Relaxed point defects in Ag2CuPSe4 (I-4)

Each is one defect in a periodic cell, named by the atoms that it adds and removes. Nearby atoms may have rearranged, and its site needn't be the most stable one. Unless it was free, the lattice is the bulk crystal's, which may come from another functional.

One interstitial Li atom (Ag12Cu6LiP6Se24, charge -1), loosely relaxed in r2SCAN:
49
Lattice="-8.908 2.9693 -5.2904 -2.9693 8.908 5.2904 2.9693 8.908 -5.2904" pbc="T T T"
Ag -5.898 11.84 -10.522
Ag -5.407 9.623 -8.707
Se -7.107 12.8 -7.133
Se -7.685 6.865 -6.64
Se -4.191 10.569 -6.592
Ag -8.405 14.336 -5.627
Cu -5.968 5.764 -5.364
Cu -5.846 11.784 -5.328
Ag -2.79 8.751 -5.219
Ag -8.782 8.612 -5.103
Cu -0.377 11.8 -4.831
Se 1.039 7.262 -4.196
Se -4.829 7.479 -4.051
Se -4.726 13.516 -4.051
Se -7.158 16.202 -4.087
Se -7.167 10.328 -3.991
Se -7.122 4.369 -3.816
Se -1.429 10.189 -3.525
Ag -9.034 12.235 -3.227
Ag -9.229 6.34 -2.697
P 0.014 8.698 -2.723
P -5.98 8.896 -2.725
P -5.957 14.823 -2.697
P -5.875 2.985 -2.594
Ag -3.185 6.008 -2.579
Ag -3.037 17.947 -2.46
Ag -3.437 12.321 -2.077
Se -10.353 10.398 -1.562
Se -7.369 13.56 -1.491
Se -7.424 7.769 -1.397
Se -4.5 9.954 -1.407
Se -1.206 7.429 -1.349
Se -4.487 15.883 -1.336
Se -4.588 4.168 -1.183
Se -1.219 13.334 -1.122
Se -1.724 1.727 -0.805
Cu -2.687 8.834 -0.164
Ag -5.782 11.864 -0.143
Ag -5.861 6.155 0.006
Cu -9.027 9.107 -0.04
Cu -3.13 14.306 -0.036
Se -1.762 10.796 0.763
Se -2.088 4.759 1.233
Se -4.19 7.685 1.329
Se -7.648 10.538 1.329
Li -1.135 13.219 1.525
Se -4.403 13.141 1.65
P -3.091 6.216 2.676
P -3.289 11.47 2.873

One interstitial Li atom (Ag12Cu6LiP6Se24, atomic moments summing to 0.7 μB), loosely relaxed in r2SCAN:
49
Lattice="-8.908 2.9693 -5.2904 -2.9693 8.908 5.2904 2.9693 8.908 -5.2904" pbc="T T T"
Ag -5.35 9.714 -8.531
Se -7.554 7.08 -6.676
Se -7.422 12.989 -6.694
Se -4.165 10.738 -6.48
Ag -8.835 14.672 -5.37
Cu -6.022 5.861 -5.322
Ag -8.873 8.826 -5.256
Cu -0.054 11.84 -5.302
Ag -2.999 14.782 -5.318
Cu -6.112 17.886 -5.268
Cu -5.935 11.806 -5.248
Ag -2.948 8.747 -5.11
Se 1.181 7.416 -4.03
Se -7.335 16.314 -3.955
Se -7.169 4.365 -3.864
Se -4.871 7.474 -3.948
Se -7.174 10.281 -3.912
Se -1.24 10.303 -3.898
Se -4.718 13.382 -3.935
Ag -2.946 6.13 -2.673
Ag -3.028 11.825 -2.697
Ag -8.853 12.021 -2.719
P -5.991 14.79 -2.665
P -0.016 14.824 -2.669
Ag -3.081 17.788 -2.665
P -5.867 3.018 -2.601
Ag -8.897 6.029 -2.577
P -5.988 8.89 -2.606
P -0.012 8.865 -2.649
Se -10.456 10.168 -1.503
Se -4.432 4.261 -1.402
Se -1.395 13.564 -1.363
Se -4.592 16.017 -1.351
Se -1.477 1.651 -1.316
Se -1.358 7.693 -1.264
Se -4.539 10.069 -1.332
Se -7.326 13.604 -1.262
Se -7.377 7.758 -1.238
Cu -3.05 14.742 -0.092
Cu -3.021 8.836 0.016
Ag -11.806 11.829 0.014
Ag -5.88 11.83 0.023
Se -1.804 4.501 1.337
Se -7.743 10.509 1.319
Se -1.845 10.467 1.316
Se -4.23 7.279 1.36
Se -4.206 13.251 1.423
Li -1.173 13.658 1.462
P -3.057 11.782 2.708

One interstitial N atom (Ag12Cu6NP6Se24, charge -3), loosely relaxed in r2SCAN:
49
Lattice="-8.908 2.9693 -5.2904 -2.9693 8.908 5.2904 2.9693 8.908 -5.2904" pbc="T T T"
P -2.93 11.718 -8.011
Ag -5.866 8.938 -7.832
Se -7.393 13.271 -6.811
Se -4.342 10.555 -6.625
Se -7.927 6.608 -5.981
Ag -8.122 9.125 -5.815
Ag -2.663 8.86 -5.452
Cu -5.696 6.117 -5.403
Cu -5.908 11.964 -5.426
Ag -8.848 14.812 -5.287
Cu -0.104 11.663 -5.141
Se -6.931 4.188 -4.066
Se -4.637 13.514 -4.083
Ag -9.6 5.274 -3.957
Se -7.002 16.198 -3.973
Se -4.547 7.564 -3.926
Se 1.041 7.749 -3.857
Se -7.049 10.473 -3.89
Se -1.497 10.427 -3.649
P -5.893 8.939 -2.719
P -5.871 14.789 -2.705
P -0.105 9.07 -2.564
Ag -9.161 11.94 -2.64
Ag -3.145 12.169 -2.426
Ag -3.037 6.047 -2.262
Ag -3.311 17.663 -2.015
Se -7.399 7.639 -1.719
Se -7.375 13.573 -1.478
Se -10.466 10.015 -1.423
Se -1.627 1.586 -1.286
Se -4.61 3.987 -1.29
Se -4.561 10.103 -1.313
Se -1.307 13.73 -1.342
Se -1.249 7.768 -1.093
Se -4.483 15.606 -1.031
Ag -5.799 6.121 -0.288
Cu -8.768 8.811 -0.152
Cu -3.073 8.814 0.048
Ag -5.984 11.885 0.019
Cu -2.797 14.658 0.571
Se -2.006 4.831 0.931
Se -1.854 10.543 1.282
Se -7.619 10.264 1.373
Se -4.407 7.49 1.479
Se -4.431 13.173 1.703
N -1.399 13.699 1.714
P -2.297 12.582 2.32
P -3.075 5.968 2.474
Ag -2.944 8.852 5.105

One interstitial N atom (Ag12Cu6NP6Se24, charge -1), loosely relaxed in r2SCAN:
49
Lattice="-8.908 2.9693 -5.2904 -2.9693 8.908 5.2904 2.9693 8.908 -5.2904" pbc="T T T"
P -3.021 11.879 -7.87
Ag -6.016 9.078 -7.739
Ag -6.293 14.774 -7.725
Se -7.576 7.135 -6.608
Se -7.514 12.816 -6.451
Se -4.425 10.823 -6.436
Ag -8.667 14.971 -5.661
Ag -8.816 9.133 -5.372
Cu -6.112 5.917 -5.17
Ag -3.05 8.903 -5.248
Cu -5.976 17.719 -5.201
Cu -5.703 12.139 -4.783
Se 1.287 7.491 -4.05
Se -1.035 10.275 -4.08
Se -4.834 7.473 -3.876
Se -7.278 4.374 -3.782
Se -7.071 10.312 -3.827
N -5.518 13.782 -3.797
Se -7.395 16.35 -3.83
Se -3.684 13.416 -3.281
Ag -2.956 5.762 -2.895
Ag -3.266 10.903 -2.931
Ag -3.021 17.543 -2.771
P 0.062 8.84 -2.75
Ag -8.972 11.935 -2.664
P -6.204 14.786 -2.748
P -6.056 8.777 -2.499
Se -1.405 1.719 -1.574
Se -1.455 7.661 -1.587
Se -1.306 13.684 -1.572
Se -4.495 4.178 -1.4
Se -10.363 10.113 -1.354
Se -4.716 16.012 -1.383
Se -7.448 7.505 -1.253
Se -7.534 13.671 -1.275
Se -4.815 9.992 -1.047
Cu -2.865 14.949 -0.253
Cu -2.738 9.135 -0.247
Cu -2.812 3.027 -0.122
Ag -5.726 6.003 0.08
Ag -6.084 12.101 0.2
Se -1.617 4.599 1.236
Se -1.594 10.623 1.202
Se -3.998 13.289 1.175
Se -3.881 7.469 1.254
Se -7.788 10.456 1.399
P -2.911 11.872 2.536
P -2.828 5.993 2.559
Ag -2.891 8.984 5.144

One interstitial N atom (Ag12Cu6NP6Se24, charge +1), loosely relaxed in r2SCAN:
49
Lattice="-8.908 2.9693 -5.2904 -2.9693 8.908 5.2904 2.9693 8.908 -5.2904" pbc="T T T"
P -3.033 11.865 -7.9
Ag -5.997 14.843 -7.908
Ag -5.762 8.917 -7.806
Se -7.569 7.187 -6.632
Se -7.533 13.081 -6.594
Se -4.47 10.861 -6.487
Ag -3.083 8.893 -5.465
Ag 2.957 8.907 -5.28
Ag -8.914 8.97 -5.263
Cu -6.057 6.013 -5.234
Cu -5.988 17.739 -5.244
Cu -5.977 12.275 -4.97
Se -1.051 10.085 -4.094
Se -7.063 10.289 -3.98
Se -7.305 16.16 -4.025
Se -7.174 4.363 -3.904
Se 1.294 7.376 -3.908
Se -4.721 7.498 -3.918
Se -3.591 13.58 -3.65
N -5.417 13.569 -3.641
Ag -2.964 5.86 -2.666
P 0.088 8.785 -2.673
Ag -8.883 11.759 -2.653
P -6.148 14.747 -2.719
Ag -3.015 17.737 -2.701
P -5.938 8.889 -2.649
Ag -2.75 11.347 -2.622
Se -4.657 15.985 -1.458
Se -1.398 1.708 -1.417
Se -1.406 7.682 -1.412
Se -1.526 13.758 -1.445
Se -4.471 4.089 -1.35
Se -7.348 7.689 -1.342
Se -10.475 10.08 -1.311
Se -4.642 10.16 -1.264
Se -7.522 13.661 -1.332
Ag -5.551 6.149 -0.286
Ag -0.19 11.912 -0.272
Cu -2.851 9.095 -0.149
Cu -2.885 2.918 -0.01
Ag -6.1 11.936 0.038
Cu -3.089 14.911 0.022
Se -1.771 4.553 1.325
Se -4.008 7.486 1.329
Se -4.183 13.209 1.297
Se -7.803 10.443 1.392
Se -1.694 10.503 1.376
P -2.936 5.983 2.604
P -2.958 11.863 2.634

One interstitial N atom (Ag12Cu6NP6Se24, charge -2, atomic moments summing to 0.7 μB), loosely relaxed in r2SCAN:
49
Lattice="-8.908 2.9693 -5.2904 -2.9693 8.908 5.2904 2.9693 8.908 -5.2904" pbc="T T T"
Ag -6.015 14.804 -7.995
P -2.987 11.848 -7.948
Ag -5.695 8.76 -7.635
Se -7.588 7.111 -6.853
Se -4.238 10.667 -6.492
Se -7.553 13.095 -6.531
Cu -6.143 5.874 -5.457
Cu -0.083 11.658 -5.332
Cu -5.966 11.802 -5.281
Cu -5.962 17.683 -5.314
Ag -8.867 20.316 -5.169
Ag -2.847 8.601 -5.1
Se -4.879 7.423 -4.041
Se -4.74 13.425 -3.991
Se -7.209 4.285 -3.941
Se -7.222 10.25 -3.94
Se -7.127 16.152 -3.92
Se -1.305 10.321 -3.767
Se 1.266 7.435 -3.601
Ag -2.862 5.931 -2.995
Ag -9.024 11.95 -2.756
P -5.997 8.854 -2.66
P -5.85 14.841 -2.581
P -0.045 8.922 -2.547
Ag -3.164 11.906 -2.488
Se -4.192 16.555 -1.552
Se -10.38 10.022 -1.459
Se -4.437 4.142 -1.45
Se -7.342 7.58 -1.365
Se -7.419 13.553 -1.38
Se -1.373 13.708 -1.396
Se -1.462 7.661 -1.342
Se -4.728 10.069 -1.277
Se -1.026 1.729 -0.817
Cu -2.663 15.395 -0.244
Ag 0.031 5.811 -0.11
Cu -3.029 8.903 -0.072
Ag -5.805 5.85 0.015
Ag -0.094 11.916 0.049
Ag -5.934 12.3 0.293
Se -3.847 13.661 0.966
Se -1.829 4.468 1.233
Se -7.831 10.491 1.223
Se -1.876 10.476 1.264
Se -4.165 7.356 1.395
N -4.925 11.339 1.938
P -3.437 11.769 2.39
P -2.942 5.907 2.536
Ag -5.856 9.699 2.941

One interstitial N atom (Ag12Cu6NP6Se24, atomic moments summing to 0.7 μB), loosely relaxed in r2SCAN:
49
Lattice="-8.908 2.9693 -5.2904 -2.9693 8.908 5.2904 2.9693 8.908 -5.2904" pbc="T T T"
P -2.995 11.88 -7.872
Ag -6.022 14.778 -7.902
Ag -5.8 9.033 -7.722
Se -7.552 7.168 -6.655
Se -7.562 13.053 -6.578
Se -4.443 10.936 -6.427
Ag -3.159 8.917 -5.363
Cu -6.081 5.985 -5.221
Cu -5.963 17.787 -5.234
Cu -6.153 12.289 -4.81
Se -0.991 10.127 -4.181
Se -7.079 10.211 -3.988
Se -7.185 4.33 -3.896
Se -4.761 7.439 -3.87
Se 1.326 7.412 -3.921
Se -7.304 16.289 -3.918
N -5.478 13.675 -3.672
Se -3.638 13.509 -3.4
Ag -3.195 11.002 -3.194
Ag -2.868 5.772 -2.787
P 0.078 8.819 -2.716
Ag -8.807 11.809 -2.698
P -6.169 14.795 -2.692
P -5.982 8.815 -2.581
Ag -3 17.645 -2.621
Se -1.395 1.755 -1.457
Se -1.453 7.71 -1.505
Se -1.351 13.729 -1.478
Se -4.475 4.181 -1.37
Se -4.701 16.001 -1.353
Se -7.403 7.614 -1.302
Se -4.687 10.1 -1.251
Se -10.385 10.15 -1.347
Se -7.521 13.667 -1.302
Cu -2.86 3.036 -0.053
Ag -0.033 6.035 -0.1
Ag -5.706 6.067 -0.074
Cu -2.872 9.044 -0.125
Ag -0.057 11.96 -0.135
Cu -2.917 14.949 -0.106
Ag -6.072 11.983 0.087
Se -4.047 13.221 1.195
Se -1.679 4.578 1.322
Se -3.991 7.451 1.34
Se -1.662 10.484 1.321
Se -7.75 10.444 1.438
P -2.864 5.992 2.624
P -2.92 11.849 2.58
Ag -2.975 8.922 5.219

One interstitial Al atom (Ag12AlCu6P6Se24, charge +3), loosely relaxed in r2SCAN:
49
Lattice="-8.908 2.9693 -5.2904 -2.9693 8.908 5.2904 2.9693 8.908 -5.2904" pbc="T T T"
Ag -5.895 8.901 -7.937
P -3.137 11.888 -7.903
Se -7.513 7.17 -6.597
Se -4.498 10.758 -6.586
Se -7.511 13.168 -6.648
Cu -6.005 5.929 -5.254
Ag -8.87 14.967 -5.324
Cu -6.057 11.98 -5.232
Ag -3.111 9.147 -5.115
Ag -8.732 20.299 -4.986
Ag -3.033 15.064 -4.906
Se -7.218 4.337 -3.97
Se -4.755 7.496 -3.975
Se -7.113 10.257 -3.972
Se -1.16 10.329 -3.959
Se 1.124 7.395 -3.863
Se -4.755 13.457 -3.891
Se -7.123 16.296 -3.936
Ag -2.783 6.266 -2.779
Al -2.978 2.885 -2.735
Ag -8.933 5.982 -2.655
P -5.937 8.874 -2.66
Ag -8.849 11.849 -2.738
Ag -2.979 11.826 -2.676
P 0.03 8.958 -2.643
P -5.991 14.85 -2.634
Ag -2.929 17.042 -2.582
Se -1.386 1.642 -1.407
Se -4.538 4.227 -1.427
Se -7.265 7.605 -1.379
Se -10.364 10.087 -1.426
Se -4.576 10.13 -1.351
Se -7.465 13.679 -1.407
Se -1.406 13.664 -1.442
Se -1.337 7.821 -1.289
Se -4.819 16.092 -1.135
Cu -2.791 15.239 -0.428
Ag -6.192 11.796 -0.233
Cu -2.94 2.95 -0.054
Cu -8.87 8.765 -0.121
Cu -2.899 9.114 -0.077
Ag -0.009 5.969 -0.008
Se -3.937 7.37 1.25
Se -1.732 4.521 1.285
Se -1.678 10.547 1.328
Se -4.297 13.143 1.399
Se -7.675 10.405 1.53
P -2.894 5.9 2.599
P -2.84 11.851 2.671

One interstitial Al atom (Ag12AlCu6P6Se24, charge +1), loosely relaxed in r2SCAN:
49
Lattice="-8.908 2.9693 -5.2904 -2.9693 8.908 5.2904 2.9693 8.908 -5.2904" pbc="T T T"
Ag -6.018 14.842 -7.969
Se -7.544 7.02 -6.737
Se -7.589 13.184 -6.593
Se -4.211 10.848 -6.477
Cu -5.96 5.88 -5.325
Cu -6.007 11.933 -5.316
Cu -0.093 11.904 -5.289
Cu -6.051 17.859 -5.32
Ag -2.885 8.851 -5.217
Ag -8.915 20.615 -5.242
Se -7.161 4.343 -3.95
Se -4.848 7.557 -4.044
Se -7.163 10.305 -4.005
Se -4.709 13.456 -3.972
Se -1.367 10.48 -3.861
Se -7.16 16.118 -3.892
Se 1.36 7.233 -3.72
Al -9.768 16.77 -3.68
Ag -7.89 18.607 -3.417
Ag -8.838 11.955 -2.785
Ag -2.977 6.22 -2.715
P -6.036 8.887 -2.68
P -0.106 9.048 -2.661
Ag -3.253 11.8 -2.657
P -5.867 3.073 -2.6
P -5.834 14.722 -2.533
Ag -3.116 17.738 -2.523
Se -4.402 4.32 -1.458
Se -10.458 10.138 -1.51
Se -1.368 13.505 -1.487
Se -7.434 7.689 -1.378
Se -1.408 7.769 -1.312
Se -4.662 10.028 -1.305
Se -7.331 13.574 -1.323
Se -1.499 1.645 -1.211
Se -4.486 15.892 -1.144
Ag -5.928 5.948 -0.115
Ag 0.073 5.943 -0.14
Cu -3.119 8.762 -0.039
Ag -5.968 11.819 0.056
Ag -0.179 11.752 0.146
Cu -2.812 14.611 0.115
Se -1.756 4.576 1.221
Se -4.281 7.284 1.408
Se -1.959 10.32 1.355
Se -7.749 10.451 1.399
Se -4.255 13.193 1.442
P -2.966 5.895 2.564
P -3.148 11.698 2.694

One interstitial Al atom (Ag12AlCu6P6Se24, charge +2, atomic moments summing to 0.7 μB), loosely relaxed in r2SCAN:
49
Lattice="-8.908 2.9693 -5.2904 -2.9693 8.908 5.2904 2.9693 8.908 -5.2904" pbc="T T T"
P -3.203 11.949 -8.01
Ag -5.764 8.967 -7.925
Ag -6.116 14.95 -7.828
Se -7.465 7.245 -6.688
Se -4.546 10.886 -6.575
Se -7.625 13.177 -6.586
Ag -3.117 9.213 -5.281
Cu -6.067 5.983 -5.232
Cu -6.139 12.018 -5.193
Ag -8.745 20.471 -5.023
Ag -2.95 14.943 -4.923
Se -4.712 7.54 -4.042
Se -7.136 10.225 -3.969
Se -1.154 10.322 -4.017
Se -7.368 4.544 -3.884
Se 1.166 7.424 -3.852
Se -4.781 13.446 -3.863
Se -7.083 16.276 -3.922
Al -2.976 2.763 -2.736
Ag -2.89 6.126 -2.748
P -5.9 8.852 -2.689
P -0.004 8.951 -2.664
Ag -2.936 11.837 -2.733
Ag -3.072 16.98 -2.689
Ag -8.802 11.799 -2.636
P -6.004 14.825 -2.57
Se -4.506 4.215 -1.477
Se -1.397 13.693 -1.458
Se -7.179 7.534 -1.404
Se -1.413 7.796 -1.37
Se -4.538 10.138 -1.417
Se -1.29 1.708 -1.313
Se -10.343 10.071 -1.323
Se -7.497 13.673 -1.326
Se -4.833 15.999 -1.024
Cu -2.691 15.35 -0.481
Ag -6.347 11.641 -0.316
Ag -0.019 5.999 -0.102
Cu -8.773 8.708 -0.136
Cu -2.907 9.107 -0.062
Cu -2.918 2.99 -0.036
Ag -0.035 12.066 0.044
Se -1.706 4.581 1.286
Se -3.94 7.401 1.317
Se -1.658 10.506 1.374
Se -4.308 13.046 1.382
Se -7.375 10.085 1.538
P -2.854 5.935 2.627
P -2.828 11.868 2.676

One interstitial B atom (Ag12BCu6P6Se24, charge +1), loosely relaxed in r2SCAN:
49
Lattice="-8.908 2.9693 -5.2904 -2.9693 8.908 5.2904 2.9693 8.908 -5.2904" pbc="T T T"
P -3.009 11.904 -7.94
Ag -5.909 9.057 -7.838
Se -7.418 6.984 -6.756
Se -7.411 13.045 -6.822
Se -4.266 10.697 -6.527
Cu -5.931 5.562 -5.53
Ag -8.73 14.833 -5.498
Cu -6.08 17.738 -5.447
Ag -8.724 8.68 -5.281
Cu -6.006 11.805 -5.32
Ag -2.953 8.713 -5.151
Ag -8.752 20.445 -5.066
Cu -0.446 11.853 -5.033
Se -4.829 13.596 -4.165
Se -5.011 7.525 -4.129
Se -7.217 4.385 -3.908
Se 1.097 7.416 -3.925
Se -7.268 10.37 -3.905
Se -7.249 16.298 -3.929
Se -1.499 10.263 -3.637
Ag -8.986 6.185 -2.751
P -6.013 8.961 -2.694
P -5.93 14.931 -2.725
Ag -3.216 6.408 -2.59
P -0.052 8.881 -2.637
Ag -3.273 12.194 -2.569
Ag -8.768 12.308 -2.611
Se -10.421 10.189 -1.552
Se -4.432 4.177 -1.504
Se -4.501 16.252 -1.538
Se -4.596 10.162 -1.383
Se -1.36 13.687 -1.401
Se -1.284 7.574 -1.272
Se -7.323 7.715 -1.348
Se -6.954 13.601 -1.202
Se -1.763 1.434 -0.726
Cu -2.998 14.971 -0.259
Cu -2.976 8.854 -0.217
Ag -5.793 5.904 -0.13
Ag -5.522 11.38 0.893
Se -1.647 10.45 1.049
Se -1.921 4.58 1.177
Se -7.888 10.483 1.196
Se -4.069 13.431 1.207
Se -4.199 7.421 1.286
P -2.785 11.935 2.274
Ag -5.892 9.098 2.539
P -2.995 6.002 2.554
B -4.281 10.969 2.895

One interstitial B atom (Ag12BCu6P6Se24, charge -1), loosely relaxed in r2SCAN:
49
Lattice="-8.908 2.9693 -5.2904 -2.9693 8.908 5.2904 2.9693 8.908 -5.2904" pbc="T T T"
Ag -6.164 9.159 -8.094
P -3.114 11.872 -7.988
Se -7.257 13.009 -6.99
Se -7.227 7.11 -6.813
Se -4.426 10.54 -6.733
Ag -8.6 14.711 -5.622
Cu -5.797 5.85 -5.356
Ag -2.828 8.829 -5.418
Cu -5.933 11.828 -5.351
Cu -0.286 11.5 -5.339
Cu -5.985 17.76 -5.254
Ag -8.72 8.42 -5.134
Se 1.033 7.592 -4.286
Se -7.209 4.432 -4.007
Se -7.163 10.265 -3.991
Se -4.727 13.447 -4.04
Se -4.725 7.543 -3.936
Se -7.17 16.174 -3.921
Se -1.43 10.269 -3.677
Se -1.967 4.764 -3.386
Ag -8.959 6.27 -2.98
P -5.942 8.938 -2.672
P 0.013 8.86 -2.707
Ag -8.874 11.882 -2.671
P -5.937 14.784 -2.686
P -0.061 14.81 -2.717
Ag -3.162 12.132 -2.328
Ag -3.696 18.046 -2.248
Ag -3.508 6.46 -1.85
Se -1.604 1.723 -1.502
Se -10.436 10.019 -1.457
Se -7.372 7.733 -1.396
Se -7.227 13.491 -1.359
Se -4.481 15.777 -1.286
Se -4.789 4.036 -1.215
Se -1.06 7.55 -1.221
Se -4.485 10.031 -1.25
Se -1.311 13.662 -1.208
Cu -2.877 8.617 -0.089
Ag -5.869 6.101 -0.009
Ag -5.57 11.931 0.126
Cu -2.843 14.267 0.756
Se -1.49 10.309 1.046
Se -2.048 4.494 1.057
Se -7.816 10.623 1.191
Se -4.237 7.439 1.503
P -2.324 12.278 1.833
B -4.085 12.03 2.53
Ag -2.856 8.968 5.011

One interstitial B atom (Ag12BCu6P6Se24, atomic moments summing to 0.8 μB), loosely relaxed in r2SCAN:
49
Lattice="-8.908 2.9693 -5.2904 -2.9693 8.908 5.2904 2.9693 8.908 -5.2904" pbc="T T T"
Ag -6.12 9.181 -8.244
P -3.091 11.916 -8.007
Se -7.278 12.951 -7.023
Se -7.127 7.166 -6.76
Se -4.414 10.586 -6.769
Ag -8.554 14.626 -5.585
Ag -2.805 8.882 -5.498
Cu -5.95 11.813 -5.36
Cu -5.744 5.882 -5.276
Cu -0.355 11.533 -5.275
Cu -5.974 17.803 -5.274
Ag -8.764 8.356 -5.113
Se 0.946 7.605 -4.327
Se -4.765 13.475 -4.086
Se -7.211 4.481 -3.983
Se -4.678 7.592 -3.954
Se -7.16 10.225 -4.018
Se -7.187 16.205 -3.979
Se -1.484 10.255 -3.651
Se -1.797 4.708 -3.506
Ag -9.013 6.282 -2.929
P -0.049 8.84 -2.687
P -5.942 8.919 -2.668
Ag -8.86 11.806 -2.703
P -5.961 14.817 -2.721
P -0.105 14.851 -2.649
Ag -3.263 12.133 -2.383
Ag -3.663 18.047 -2.309
Ag -3.366 6.383 -2.033
Se -1.638 1.759 -1.413
Se -7.371 7.731 -1.39
Se -10.489 10.061 -1.397
Se -7.292 13.534 -1.421
Se -4.72 4.097 -1.268
Se -4.518 10.025 -1.258
Se -4.515 15.793 -1.331
Se -1.324 13.543 -1.222
Se -1.101 7.548 -1.146
Cu -2.971 8.575 -0.073
Ag -5.848 6.095 -0.019
Ag -5.688 11.96 0.009
Cu -2.514 14.161 0.878
Se -2.116 4.516 1.14
Se -1.502 10.298 1.05
Se -7.796 10.656 1.177
Se -4.305 7.456 1.569
P -2.242 12.189 2.005
B -4.025 12.02 2.635
Ag -2.894 8.999 5.107

One interstitial Ni atom (Ag12Cu6NiP6Se24, charge +2), relaxed in r2SCAN:
49
Lattice="-8.908 2.9693 -5.2904 -2.9693 8.908 5.2904 2.9693 8.908 -5.2904" pbc="T T T"
Ag -6.066 8.788 -8.024
Se -4.389 10.631 -6.746
Se -7.437 13.071 -6.703
Se -7.514 7.173 -6.442
Ag -2.917 8.969 -5.35
Cu -5.851 11.898 -5.351
Ag -8.814 14.815 -5.428
Ag -8.884 20.693 -5.264
Cu -5.86 5.936 -5.248
Ag -8.918 8.966 -5.134
Se -7.091 4.325 -3.991
Se 1.153 7.493 -3.983
Se -4.701 7.586 -3.977
Se -7.055 10.345 -3.959
Se -4.686 13.491 -4.023
Se -7.137 16.241 -3.957
Se -1.2 10.325 -3.926
Ag -8.852 5.93 -2.755
P -5.925 2.924 -2.684
P 0 8.911 -2.668
Ag -3.136 11.743 -2.713
P -5.904 14.831 -2.694
P -5.939 8.903 -2.647
Ag -8.811 11.852 -2.643
Ag -3.115 6.079 -2.493
Se -7.362 7.697 -1.41
Se -10.45 10.114 -1.379
Se -1.567 13.517 -1.36
Se -7.325 13.671 -1.385
Se -4.526 16.084 -1.398
Se -1.36 1.724 -1.304
Se -4.535 4.142 -1.347
Se -1.359 7.698 -1.339
Se -4.589 10.088 -1.267
Ag -5.868 6.004 -0.078
Cu -2.965 2.926 -0.045
Cu -8.916 8.897 -0.02
Cu -2.936 8.913 -0.002
Ag -5.949 11.934 0.013
Cu -3.084 14.802 -0.022
Ni -2.127 12.706 0.91
Se -1.81 4.517 1.338
Se -7.685 10.46 1.301
Se -4.161 7.35 1.372
Se -1.72 10.428 1.371
Se -4.307 13.326 1.468
P -2.953 5.943 2.626
Ag -5.927 8.968 2.621
P -2.909 11.915 2.796

One interstitial Ni atom (Ag12Cu6NiP6Se24, charge +4), relaxed in r2SCAN:
49
Lattice="-8.908 2.9693 -5.2904 -2.9693 8.908 5.2904 2.9693 8.908 -5.2904" pbc="T T T"
Ag -5.951 8.935 -8.065
P -3.22 11.856 -7.948
Se -7.499 13.051 -6.702
Se -7.4 7.196 -6.607
Se -4.492 10.637 -6.627
Ag -3.03 8.914 -5.313
Cu -6.018 11.89 -5.252
Ag -8.719 14.892 -5.341
Cu -5.931 5.917 -5.238
Ag 2.871 8.786 -5.195
Ag -8.833 8.913 -5.245
Cu -0.056 11.84 -5.222
Ag -2.898 14.936 -5.131
Se -7.269 4.388 -3.969
Se 1.076 7.419 -3.953
Se -4.739 13.461 -4.005
Se -4.693 7.462 -3.931
Se -7.103 10.272 -3.882
Se -1.259 10.253 -3.93
Se -7.056 16.325 -3.946
Ni -2.992 2.996 -2.767
Ag -9.041 6.058 -2.679
Ag -2.973 11.975 -2.677
P -5.929 14.852 -2.673
Ag -2.952 5.937 -2.607
P -5.877 8.864 -2.648
P -0.051 8.873 -2.634
Ag -8.895 11.822 -2.644
P -0.008 14.86 -2.597
Ag -3.055 17.772 -2.635
Se -1.429 1.859 -1.421
Se -4.591 4.075 -1.404
Se -7.266 7.628 -1.382
Se -4.447 10.071 -1.376
Se -7.377 13.677 -1.422
Se -1.394 7.661 -1.311
Se -10.458 10.139 -1.302
Se -1.373 13.615 -1.308
Se -4.585 16.035 -1.316
Ag -5.893 11.889 -0.316
Cu -8.778 8.899 -0.074
Cu -2.879 8.935 0.041
Cu -3.064 14.774 -0.029
Se -1.831 4.625 1.289
Se -1.624 10.532 1.306
Se -4.119 7.424 1.437
Se -7.653 10.616 1.385
Se -4.231 13.121 1.44
P -2.726 11.868 2.673

One interstitial Ni atom (Ag12Cu6NiP6Se24), loosely relaxed in r2SCAN:
49
Lattice="-8.908 2.9693 -5.2904 -2.9693 8.908 5.2904 2.9693 8.908 -5.2904" pbc="T T T"
Ag -5.845 8.998 -7.977
Se -7.406 7.158 -6.715
Se -7.49 13.12 -6.708
Se -4.328 10.692 -6.591
Cu -6.011 17.615 -5.483
Cu -5.925 5.821 -5.399
Ag -2.965 8.763 -5.305
Cu -0.108 11.628 -5.299
Cu -6.036 11.83 -5.32
Ag -8.872 8.698 -5.232
Ag -8.68 20.289 -4.941
Se -4.773 13.457 -4.075
Se -4.763 7.427 -3.979
Se -7.22 16.185 -4.018
Se -7.159 4.353 -3.937
Se 1.072 7.459 -3.898
Se -7.181 10.252 -3.937
Se -1.365 10.266 -3.834
Ag -8.974 6.084 -2.756
Ag -2.731 6.122 -2.751
P -5.948 2.923 -2.704
P -5.928 8.866 -2.689
Ag -8.885 12.096 -2.71
P -5.935 14.856 -2.732
P -0.054 8.923 -2.599
Ag -3.027 12.073 -2.621
Ni -2.085 3.28 -2.326
Se -4.523 16.22 -1.638
Se -4.376 4.078 -1.532
Se -10.398 10.105 -1.504
Se -7.248 7.594 -1.366
Se -4.536 10.11 -1.428
Se -7.177 13.597 -1.326
Se -1.361 13.691 -1.28
Se -1.329 7.728 -1.176
Se -1.182 1.597 -0.968
Cu -3.017 15.09 -0.264
Ag -5.754 5.791 -0.031
Cu -3.094 8.849 -0.021
Ag -0.074 11.72 0.042
Ag -5.861 11.659 0.254
Se -4.133 13.39 1.123
Se -1.946 4.519 1.243
Se -7.867 10.373 1.209
Se -1.926 10.47 1.335
Se -4.275 7.367 1.416
P -3.009 5.953 2.607
Ag -5.824 9.447 2.6
P -3.005 11.933 2.682
